Relaxed structures: Pca21 PtGeSe(010) on I-4 ZnGa2Te4(001)

2 cells of PtGeSe(010) on 2 of ZnGa2Te4(001), with [001] along [100]; the film is strained by −0.5% and −1.0% in the plane and +0.7% along its normal. The learned potential PET-MAD placed the film on the substrate, for up to three pairs of terminations. DFT then relaxed up to 6 Å on each side of the interface, with the rest of the substrate held and the rest of the film rigid, and the same atoms of each slab alone.

The interface (16 Ga, 32 Ge, 32 Pt, 32 Se, 32 Te and 8 Zn atoms), relaxed in r2SCAN+rVV10:
152
Lattice="5.9775 0 0 0 11.9549 0 0 0 61.44" pbc="T T F"
Ga 2.895 11.887 6.873
Te 1.328 1.666 8.649
Te 4.63 10.312 8.639
Te 4.006 4.975 8.714
Te 1.985 6.967 8.711
Ga 5.97 0.007 10.184
Zn 2.878 2.99 10.286
Ga 0.003 5.982 10.304
Zn 3.096 8.971 10.279
Te 4.394 1.435 11.793
Te 1.575 10.527 11.786
Te 1.542 4.595 11.915
Te 4.434 7.367 11.908
Ga 0 2.989 13.253
Ga 0 8.966 13.253
Te 1.596 1.409 14.632
Te 4.381 4.569 14.632
Te 1.596 7.386 14.632
Te 4.381 10.546 14.632
Zn 0 0 16.209
Ga 2.989 2.989 16.209
Zn 0 5.978 16.209
Ga 2.989 8.966 16.209
Te 4.569 1.596 17.786
Te 1.409 4.381 17.786
Te 4.569 7.574 17.786
Te 1.409 10.359 17.786
Ga 2.989 0 19.165
Ga 2.989 5.978 19.165
Te 1.393 1.58 20.543
Te 4.585 4.397 20.543
Te 1.393 7.558 20.543
Te 4.585 10.375 20.543
Ga 0 0 22.12
Zn 2.989 2.989 22.12
Ga 0 5.978 22.12
Zn 2.989 8.966 22.12
Te 4.397 1.393 23.698
Te 1.58 4.585 23.698
Te 4.397 7.37 23.698
Te 1.58 10.562 23.698
Ga 0 2.989 25.076
Ga 0 8.966 25.076
Te 1.546 1.3 26.431
Te 4.311 4.569 26.417
Te 1.664 7.358 26.389
Te 4.387 10.64 26.403
Zn 0.021 5.96 27.928
Ga 2.985 9.066 27.947
Ga 3.021 2.813 27.962
Zn 5.937 11.939 28.205
Te 1.265 4.117 29.487
Te 4.767 7.826 29.461
Te 4.738 1.885 29.64
Te 1.268 10.102 29.569
Ga 3.095 5.906 29.856
Se 1.63 0.846 31.593
Se 4.606 11.104 31.615
Se 4.59 5.152 31.741
Se 1.64 6.815 31.736
Pt 3.92 1.484 32.404
Pt 0.936 10.481 32.432
Pt 0.941 4.441 32.454
Pt 3.94 7.525 32.521
Ge 0.23 2.154 33.069
Ge 3.185 3.714 33.121
Ge 0.195 8.27 33.145
Ge 3.209 9.804 33.093
Ge 3.183 0.781 34.627
Ge 0.188 11.192 34.644
Ge 0.205 5.192 34.677
Ge 3.183 6.761 34.706
Pt 0.933 1.456 35.342
Pt 3.92 4.513 35.352
Pt 0.931 7.443 35.358
Pt 3.919 10.513 35.351
Se 4.59 2.179 36.103
Se 1.607 3.789 36.117
Se 4.596 8.173 36.125
Se 1.6 9.785 36.109
Se 1.615 0.818 37.776
Se 4.601 5.168 37.778
Se 1.615 6.796 37.776
Se 4.601 11.146 37.778
Pt 3.935 1.544 38.543
Pt 0.944 4.443 38.544
Pt 3.935 7.521 38.543
Pt 0.944 10.42 38.544
Ge 0.219 2.194 39.253
Ge 3.208 3.792 39.254
Ge 0.219 8.171 39.253
Ge 3.208 9.77 39.254
Ge 3.209 0.803 40.775
Ge 0.221 5.186 40.776
Ge 3.209 6.78 40.775
Ge 0.221 11.163 40.776
Pt 0.946 1.457 41.485
Pt 3.935 4.531 41.486
Pt 0.946 7.434 41.485
Pt 3.935 10.509 41.486
Se 4.602 2.183 42.252
Se 1.614 3.806 42.252
Se 4.602 8.16 42.252
Se 1.614 9.783 42.252
Se 1.615 0.818 43.911
Se 4.601 5.168 43.913
Se 1.615 6.796 43.911
Se 4.601 11.146 43.913
Pt 3.935 1.544 44.678
Pt 0.944 4.443 44.679
Pt 3.935 7.521 44.678
Pt 0.944 10.42 44.679
Ge 0.219 2.194 45.388
Ge 3.208 3.792 45.389
Ge 0.219 8.171 45.388
Ge 3.208 9.77 45.389
Ge 3.209 0.803 46.91
Ge 0.221 5.186 46.91
Ge 3.209 6.78 46.91
Ge 0.221 11.163 46.91
Pt 0.946 1.457 47.62
Pt 3.935 4.531 47.62
Pt 0.946 7.434 47.62
Pt 3.935 10.509 47.62
Se 4.602 2.183 48.386
Se 1.614 3.806 48.387
Se 4.602 8.16 48.386
Se 1.614 9.783 48.387
Se 1.599 0.803 50.053
Se 4.586 5.186 50.056
Se 1.599 6.78 50.053
Se 4.586 11.163 50.056
Pt 3.905 1.536 50.815
Pt 0.915 4.453 50.815
Pt 3.905 7.513 50.815
Pt 0.915 10.43 50.815
Ge 0.174 2.21 51.481
Ge 3.163 3.778 51.484
Ge 0.174 8.188 51.481
Ge 3.163 9.755 51.484
Ge 3.191 0.812 53.115
Ge 0.202 5.178 53.114
Ge 3.191 6.79 53.115
Ge 0.202 11.156 53.114
Pt 0.895 1.511 53.664
Pt 3.886 4.48 53.666
Pt 0.895 7.489 53.664
Pt 3.886 10.457 53.666
Se 4.603 2.175 54.564
Se 1.615 3.815 54.561
Se 4.603 8.152 54.564
Se 1.615 9.792 54.561

The strained slab of Pca21 PtGeSe(010) alone (32 Ge, 32 Pt and 32 Se atoms), relaxed in r2SCAN+rVV10:
96
Lattice="5.9775 0 0 0 11.9549 0 0 0 36" pbc="T T F"
Se 1.663 0.826 6.499
Se 4.652 5.158 6.5
Se 1.663 6.803 6.5
Se 4.652 11.135 6.5
Pt 3.912 1.486 7.416
Pt 0.923 4.498 7.416
Pt 3.912 7.463 7.416
Pt 0.923 10.475 7.416
Ge 0.23 2.183 7.972
Ge 3.219 3.8 7.972
Ge 0.23 8.161 7.972
Ge 3.219 9.778 7.973
Ge 3.159 0.773 9.597
Ge 0.17 5.21 9.597
Ge 3.159 6.751 9.597
Ge 0.17 11.187 9.597
Pt 0.923 1.468 10.253
Pt 3.912 4.516 10.253
Pt 0.923 7.445 10.253
Pt 3.912 10.493 10.253
Se 4.586 2.188 11.02
Se 1.597 3.795 11.02
Se 4.586 8.166 11.02
Se 1.597 9.772 11.02
Se 1.62 0.816 12.696
Se 4.606 5.166 12.698
Se 1.62 6.794 12.696
Se 4.606 11.143 12.698
Pt 3.94 1.542 13.463
Pt 0.948 4.441 13.464
Pt 3.94 7.519 13.463
Pt 0.948 10.418 13.464
Ge 0.224 2.191 14.173
Ge 3.213 3.79 14.174
Ge 0.224 8.169 14.173
Ge 3.213 9.768 14.174
Ge 3.214 0.8 15.695
Ge 0.225 5.183 15.695
Ge 3.214 6.778 15.695
Ge 0.225 11.161 15.695
Pt 0.95 1.455 16.405
Pt 3.939 4.529 16.405
Pt 0.95 7.432 16.405
Pt 3.939 10.506 16.405
Se 4.607 2.181 17.171
Se 1.619 3.803 17.172
Se 4.607 8.158 17.171
Se 1.619 9.781 17.172
Se 1.62 0.816 18.83
Se 4.606 5.166 18.832
Se 1.62 6.794 18.83
Se 4.606 11.143 18.832
Pt 3.94 1.542 19.597
Pt 0.948 4.441 19.598
Pt 3.94 7.519 19.597
Pt 0.948 10.418 19.598
Ge 0.224 2.191 20.308
Ge 3.213 3.79 20.309
Ge 0.224 8.169 20.308
Ge 3.213 9.768 20.309
Ge 3.214 0.8 21.829
Ge 0.225 5.183 21.83
Ge 3.214 6.778 21.829
Ge 0.225 11.161 21.83
Pt 0.95 1.455 22.54
Pt 3.939 4.529 22.54
Pt 0.95 7.432 22.54
Pt 3.939 10.506 22.54
Se 4.607 2.181 23.306
Se 1.619 3.803 23.306
Se 4.607 8.158 23.306
Se 1.619 9.781 23.306
Se 1.604 0.8 24.973
Se 4.591 5.183 24.975
Se 1.604 6.778 24.973
Se 4.591 11.161 24.975
Pt 3.909 1.534 25.735
Pt 0.92 4.45 25.735
Pt 3.909 7.511 25.735
Pt 0.92 10.428 25.735
Ge 0.179 2.208 26.401
Ge 3.168 3.775 26.404
Ge 0.179 8.185 26.401
Ge 3.168 9.753 26.404
Ge 3.195 0.81 28.035
Ge 0.207 5.176 28.034
Ge 3.195 6.788 28.035
Ge 0.207 11.154 28.034
Pt 0.9 1.509 28.584
Pt 3.891 4.477 28.586
Pt 0.9 7.487 28.584
Pt 3.891 10.455 28.586
Se 4.607 2.173 29.484
Se 1.619 3.812 29.481
Se 4.607 8.15 29.484
Se 1.619 9.79 29.481
